Relaxed structures from a DFT study of these cases:
- solid Co(SiF3)(CO)4; molecular crystal, 4 formula units per primitive cell
- gaseous Co(SiF3)(CO)4; 4 formula units per primitive cell

They can include metastable forms, forms that only their symmetry keeps from distorting, and reference structures, such as a clean host or a free molecule. Many lattices were held, and may come from another functional.

The crystal (Co(SiF3)(CO)4), relaxed in rev-vdW-DF2 with the lattice free:
{"group": "Cmce", "cell": {"a": 8.075, "b": 11.178, "c": 18.231}, "sites": [["C", "8f", 0, 0.159, 0.2292], ["C", "8f", 0, 0.1762, 0.624], ["C", "16g", 0.187, 0.143, 0.0806], ["Co", "8f", 0, 0.1635, 0.1315], ["F", "8f", 0, 0.1039, 0.9375], ["F", "16g", 0.1578, 0.0896, 0.8168], ["O", "8f", 0, 0.0738, 0.6182], ["O", "8f", 0, 0.1582, 0.2927], ["O", "16g", 0.1946, 0.1331, 0.4544], ["Si", "8f", 0, 0.0359, 0.8595]]}

A free molecule (4 C, 1 Co, 3 F, 4 O and 1 Si atoms), relaxed in rev-vdW-DF2:
13
pbc="F F F"
O -1.098 2.415 -2.327
O -1.114 -1.928 -1.92
O 2.659 1.146 -0.51
O -1.819 1.384 1.85
F 1.229 -0.488 2.381
F 1.585 -2.163 0.474
F -0.68 -2.043 1.668
C -0.739 1.626 -1.567
C -0.741 -1.026 -1.302
C 1.547 0.838 -0.447
C -1.168 0.982 0.984
Si 0.519 -1.142 1.1
Co -0.181 0.398 -0.384
